Relaxed point defects in NaErGeO4 (Pnma)

Each is one defect in a periodic cell, named by the atoms that it adds and removes. Nearby atoms may have rearranged, and its site needn't be the most stable one. Unless it was free, the lattice is the bulk crystal's, which may come from another functional.

F in place of one O atom (Er16FGe16Na16O63, charge -1), loosely relaxed in r2SCAN:
112
Lattice="0 -6.3746 -10.4841 0 6.3746 -10.4841 11.3179 -6.3746 0" pbc="T T T"
O 9.428 -6.122 -19.416
Ge 10.494 -4.783 -18.546
Na 5.64 -3.19 -18.322
Ge 1.071 -1.604 -18.057
O 10.766 -8.019 -17.384
O 1.95 -0.239 -17.277
O 4.391 -4.786 -17.152
O 1.976 -2.938 -17.246
O 7.59 -6.637 -16.816
O 9.929 -4.793 -16.837
O 7.592 -2.937 -16.814
O 5.094 -1.586 -16.631
Ge 6.738 -1.582 -15.999
Na 11.316 -9.572 -15.7
Na 11.261 -6.362 -15.741
Er 8.149 -4.788 -15.684
Na 11.26 -3.225 -15.746
Er 3.108 -1.591 -15.749
Ge 4.512 -4.787 -15.408
O 6.145 -4.787 -14.759
O 3.63 -3.439 -14.599
O 1.212 -1.551 -14.57
O 3.663 0.246 -14.627
O 6.887 -1.585 -14.259
O 9.312 -6.136 -14.171
O 9.314 -3.441 -14.17
O 0.525 1.583 -14.027
Ge 10.205 -4.79 -13.377
Er 8.776 -7.988 -13.058
Na 5.642 -6.392 -13.086
Na 5.643 -3.185 -13.085
Er 8.778 -1.589 -13.059
Na 5.662 0.016 -13.107
Er 2.521 1.587 -13.123
Er 2.513 -4.789 -13.038
Ge 1.095 -1.551 -12.829
O 10.775 -7.974 -12.18
O 10.776 -1.598 -12.18
O 2.018 -2.871 -12.044
O 1.953 -0.217 -11.974
O 1.947 3.387 -11.973
O 4.433 -4.788 -11.895
O 4.42 1.586 -11.929
O 10.058 -11.16 -11.649
O 7.65 -9.331 -11.557
O 7.622 -6.637 -11.568
O 10.088 -4.788 -11.636
O 7.624 -2.936 -11.568
O 7.651 -0.242 -11.559
O 5.115 -8.007 -11.414
O 5.117 -1.57 -11.415
Ge 6.751 -7.995 -10.755
Ge 6.752 -1.578 -10.755
Er 3.137 -7.954 -10.494
Na 11.306 -6.393 -10.464
Na 0.033 -3.22 -10.522
Na 11.316 -3.189 -10.467
Er 3.139 -1.617 -10.492
Er 8.196 -4.787 -10.447
Er 8.261 1.589 -10.337
Ge 4.604 -4.787 -10.155
Ge 4.576 1.589 -10.192
F 1.515 -4.8 -9.995
O 6.248 -4.783 -9.525
O 6.207 1.59 -9.53
O 3.685 0.246 -9.375
O 3.682 2.931 -9.376
O 3.798 -6.171 -9.333
O 3.792 -3.404 -9.335
O 1.231 -1.619 -9.31
O 1.228 4.797 -9.311
O 6.886 -7.991 -9.016
O 6.887 -1.577 -9.016
O 9.417 -9.828 -8.925
O 9.342 -6.138 -8.949
O 9.34 -3.434 -8.948
O 0.535 1.589 -8.773
Ge 10.21 -4.786 -8.13
Er 2.432 -4.789 -8.008
Er 2.524 1.587 -7.887
Er 8.795 -8.037 -7.842
Na 5.655 -6.376 -7.846
Na 5.65 -3.194 -7.848
Er 8.797 -1.534 -7.843
Na 5.64 -0.005 -7.836
Ge 1.071 -1.597 -7.572
O 10.765 -7.939 -6.901
O 1.954 -2.96 -6.795
O 1.972 -0.261 -6.759
O 4.334 -4.787 -6.733
O 10.08 -4.79 -6.391
O 7.624 -6.627 -6.343
O 7.624 -2.947 -6.344
O 5.093 -1.615 -6.147
Ge 6.738 -1.618 -5.516
Er 3.107 -1.608 -5.264
Na 11.31 -6.386 -5.216
Er 8.175 -4.787 -5.227
Ge 4.517 -4.786 -4.998
O 6.166 -4.786 -4.365
O 3.663 -3.445 -4.142
O 1.207 -1.659 -4.089
O 3.629 0.24 -4.117
O 6.887 -1.615 -3.776
O 9.334 -6.131 -3.724
O 9.333 -3.444 -3.725
O 0.539 1.585 -3.511
Ge 10.205 -4.787 -2.897
Na 5.658 -3.214 -2.623
Ge 1.094 -1.651 -2.347
O 2.028 -0.336 -1.571
Na 0.01 0.009 -0.029

F in place of one O atom (Er16FGe16Na16O63, atomic moments summing to 0.8 μB), loosely relaxed in r2SCAN:
112
Lattice="0 -6.3746 -10.4841 0 6.3746 -10.4841 11.3179 -6.3746 0" pbc="T T T"
O 9.401 -6.126 -19.435
Ge 10.28 -4.788 -18.548
Na 5.647 -3.195 -18.335
Ge 1.076 -1.6 -18.063
O 10.765 -7.994 -17.399
O 1.933 -0.223 -17.269
O 4.408 -4.789 -17.163
O 1.977 -2.929 -17.247
O 7.612 -6.628 -16.82
O 9.988 -4.79 -16.805
O 7.612 -2.948 -16.819
O 5.102 -1.594 -16.65
Ge 6.741 -1.597 -16.006
Er 3.118 -1.596 -15.75
Na 11.287 -6.38 -15.717
Er 8.136 -4.788 -15.657
Na 0 -3.194 -15.711
Na 11.29 -3.201 -15.72
Ge 4.532 -4.788 -15.424
O 6.16 -4.788 -14.759
O 3.653 -3.439 -14.614
O 1.233 -1.579 -14.561
O 3.682 0.246 -14.628
O 6.886 -1.598 -14.268
O 9.324 -6.131 -14.183
O 9.325 -3.445 -14.184
O 0.539 1.586 -14.03
Ge 10.22 -4.788 -13.383
Er 8.781 -7.981 -13.078
Na 5.641 -6.393 -13.091
Er 2.517 -4.787 -13.094
Na 5.641 -3.186 -13.09
Er 8.781 -1.595 -13.079
Na 5.659 0 -13.097
Er 2.527 1.587 -13.124
Ge 1.097 -1.58 -12.823
O 10.773 -7.965 -12.187
O 10.773 -1.612 -12.188
O 1.985 -2.919 -12.011
O 1.972 -0.244 -11.989
O 1.973 3.42 -11.991
O 4.419 -4.789 -11.917
O 4.419 1.586 -11.931
O 10.059 -11.162 -11.661
O 7.642 -9.327 -11.573
O 7.628 -6.636 -11.581
O 10.094 -4.789 -11.644
O 7.63 -2.939 -11.581
O 7.641 -0.248 -11.576
O 5.115 -7.989 -11.405
O 5.115 -1.588 -11.406
Ge 6.754 -7.984 -10.762
Ge 6.755 -1.591 -10.764
Na 11.296 -9.548 -10.536
Er 3.132 -7.962 -10.494
Er 8.204 -4.788 -10.463
Er 3.133 -1.611 -10.494
Na 0.008 -0.005 -10.479
Na 11.293 -0.03 -10.538
Na 0.013 3.174 -10.483
Er 8.21 1.587 -10.425
Ge 4.6 -4.787 -10.183
Ge 4.567 1.588 -10.194
F 1.083 -4.79 -9.484
O 6.239 -4.787 -9.547
O 6.206 1.589 -9.547
O 3.758 -6.148 -9.351
O 3.757 -3.427 -9.352
O 3.684 0.243 -9.375
O 3.683 2.932 -9.375
O 1.225 -1.613 -9.315
O 1.224 4.787 -9.316
O 6.905 -7.995 -9.025
O 9.347 -6.136 -8.959
O 9.347 -3.439 -8.959
O 6.906 -1.578 -9.027
O 9.399 -9.824 -8.95
O 0.545 1.587 -8.781
Ge 10.222 -4.787 -8.142
Na 5.683 -6.384 -7.865
Er 2.583 -4.788 -7.896
Na 5.683 -3.188 -7.868
Na 5.649 -0.005 -7.853
Er 2.531 1.588 -7.885
Er 8.787 -7.983 -7.829
Er 8.787 -1.592 -7.83
Ge 1.076 -1.6 -7.579
O 10.765 -7.958 -6.914
O 1.934 -2.977 -6.786
O 1.977 -0.271 -6.764
O 4.44 -4.787 -6.699
O 10.083 -4.788 -6.404
O 7.626 -6.632 -6.345
O 7.626 -2.943 -6.345
O 5.102 -1.607 -6.167
Ge 6.741 -1.604 -5.523
Er 3.118 -1.604 -5.267
Er 8.186 -4.788 -5.225
Na 0 -0.008 -5.228
Ge 4.569 -4.787 -4.956
O 6.204 -4.787 -4.309
O 3.682 -3.445 -4.144
O 1.232 -1.622 -4.079
O 3.653 0.238 -4.13
O 6.886 -1.603 -3.784
O 9.342 -6.133 -3.733
O 9.341 -3.443 -3.733
O 0.542 1.587 -3.538
Ge 10.215 -4.788 -2.911
Na 5.658 -3.201 -2.61
Ge 1.097 -1.619 -2.34
O 1.985 -0.281 -1.528
